Relaxed crystal structures

La3CrN5 (I4/mcm), relaxed in r2SCAN:
{"group": "I4/mcm", "cell": {"a": 6.866, "c": 11.269}, "sites": [["La", "4a", 0, 0, 0.25], ["La", "8h", 0.1751, 0.6751, 0], ["Cr", "4b", 0, 0.5, 0.25], ["N", "4c", 0, 0, 0], ["N", "16l", 0.1412, 0.6412, 0.6573]]}

La3MoN5 (I4/mcm), relaxed in r2SCAN:
{"group": "I4/mcm", "cell": {"a": 6.936, "c": 11.738}, "sites": [["La", "4a", 0, 0, 0.25], ["La", "8h", 0.1783, 0.6783, 0], ["Mo", "4b", 0, 0.5, 0.25], ["N", "4c", 0, 0, 0], ["N", "16l", 0.1491, 0.6491, 0.6538]]}

LaYN2 (R-3m), relaxed in r2SCAN:
{"group": "R-3m", "cell": {"a": 3.598, "c": 17.755}, "sites": [["La", "3a", 0, 0, 0], ["Y", "3b", 0, 0, 0.5], ["N", "6c", 0, 0, 0.2449]]}

LaY4N5 (R-3m), relaxed in r2SCAN:
{"group": "R-3m", "cell": {"a": 3.513, "c": 43.259}, "sites": [["La", "3a", 0, 0, 0], ["Y", "6c", 0, 0, 0.1991], ["Y", "6c", 0, 0, 0.4027], ["N", "6c", 0, 0, 0.1018], ["N", "6c", 0, 0, 0.2964], ["N", "3b", 0, 0, 0.5]]}

LaY4N5 (C2/m), relaxed in r2SCAN:
{"group": "C2/m", "cell": {"a": 11.692, "b": 3.514, "c": 8.653, "beta": 119.54}, "sites": [["La", "2a", 0, 0, 0], ["Y", "4i", 0.8033, 0, 0.2049], ["Y", "4i", 0.6017, 0, 0.4053], ["N", "4i", 0.2043, 0, 0.3093], ["N", "4i", 0.3951, 0, 0.1083], ["N", "2c", 0, 0, 0.5]]}

LaWN3 (Pna21), relaxed in HSE06:
{"group": "Pna2_1", "cell": {"a": 5.614, "b": 5.611, "c": 8.136}, "sites": [["La", "4a", 0.0208, 0.9952, 0.265], ["W", "4a", 0.5224, 0.0058, 0.025], ["N", "4a", 0.4964, 0.0566, 0.247], ["N", "4a", 0.2639, 0.728, 0.0268], ["N", "4a", 0.7142, 0.2748, 0.9685]]}

LaRhS3 (Pnma), relaxed in HSE06:
{"group": "Pnma", "cell": {"a": 7.803, "b": 3.807, "c": 13.003}, "sites": [["La", "4c", 0.4021, 0.25, 0.6712], ["Rh", "4c", 0.1692, 0.25, 0.4501], ["S", "4c", 0.1605, 0.25, 0.0013], ["S", "4c", 0.3145, 0.25, 0.2886], ["S", "4c", 0.0001, 0.25, 0.5996]]}

LaY4N5 (C2/m), relaxed in r2SCAN:
{"group": "C2/m", "cell": {"a": 18.345, "b": 3.513, "c": 16.505, "beta": 119.46}, "sites": [["La", "2a", 0, 0, 0], ["La", "4i", 0.535, 0, 0.2048], ["Y", "4i", 0.0673, 0, 0.4047], ["Y", "4i", 0.5995, 0, 0.5998], ["Y", "4i", 0.1347, 0, 0.799], ["Y", "4i", 0.6705, 0, 0.0014], ["Y", "4i", 0.2051, 0, 0.2029], ["Y", "4i", 0.7358, 0, 0.4025], ["N", "2c", 0, 0, 0.5], ["N", "4i", 0.5339, 0, 0.6954], ["N", "4i", 0.0752, 0, 0.9031], ["N", "4i", 0.6092, 0, 0.1044], ["N", "4i", 0.1403, 0, 0.3075], ["N", "4i", 0.6651, 0, 0.4993], ["N", "4i", 0.1977, 0, 0.6978], ["N", "4i", 0.7311, 0, 0.8971]]}

LaY4N5 (C2/m), relaxed in r2SCAN:
{"group": "C2/m", "cell": {"a": 15.367, "b": 3.51, "c": 17.654, "beta": 103.43}, "sites": [["La", "2a", 0, 0, 0], ["La", "4i", 0.6685, 0, 0.1387], ["Y", "4i", 0.3359, 0, 0.273], ["Y", "4i", 0.0005, 0, 0.4027], ["Y", "4i", 0.6666, 0, 0.5328], ["Y", "4i", 0.3334, 0, 0.6619], ["Y", "4i", 0.0028, 0, 0.7941], ["Y", "4i", 0.667, 0, 0.9307], ["N", "2d", 0, 0.5, 0.5], ["N", "4i", 0.1657, 0, 0.6303], ["N", "4i", 0.8323, 0, 0.7573], ["N", "4i", 0.5045, 0, 0.8923], ["N", "4i", 0.1698, 0, 0.0279], ["N", "4i", 0.8368, 0, 0.1733], ["N", "4i", 0.4995, 0, 0.3048], ["N", "4i", 0.1667, 0, 0.4356]]}

La4N2Te3 (Pnnm), relaxed in HSE06:
{"group": "Pnnm", "cell": {"a": 7.761, "b": 16.559, "c": 4.204}, "sites": [["La", "4g", 0.1913, 0.4386, 0], ["La", "4g", 0.2954, 0.1439, 0], ["N", "4g", 0.1124, 0.577, 0], ["Te", "2a", 0, 0, 0], ["Te", "4g", 0.313, 0.7896, 0]]}

LaZn3N3 (P63/mmc), relaxed in HSE06:
{"group": "P6_3/mmc", "cell": {"a": 3.501, "c": 17.629}, "sites": [["La", "2a", 0, 0, 0], ["Zn", "4f", "1/3", "2/3", 0.1365], ["Zn", "2d", "1/3", "2/3", 0.75], ["N", "4f", "1/3", "2/3", 0.5863], ["N", "2c", "1/3", "2/3", 0.25]]}

LaZn3N3 (P63/m), relaxed in HSE06:
{"group": "P6_3/m", "cell": {"a": 8.523, "c": 3.305}, "sites": [["La", "2d", "2/3", "1/3", 0.25], ["Zn", "6h", 0.2989, 0.3095, 0.25], ["N", "6h", 0.1366, 0.4114, 0.25]]}

La2TiS5 (Pba2), relaxed in r2SCAN:
{"group": "Pba2", "cell": {"a": 11.068, "b": 8.122, "c": 3.94}, "sites": [["La", "4c", 0.3286, 0.0909, 0.5], ["Ti", "2a", 0, 0, 0.0973], ["S", "2b", 0, 0.5, -0.0015], ["S", "4c", 0.0662, 0.1787, 0.5109], ["S", "4c", 0.3041, 0.3726, 0.0061]]}
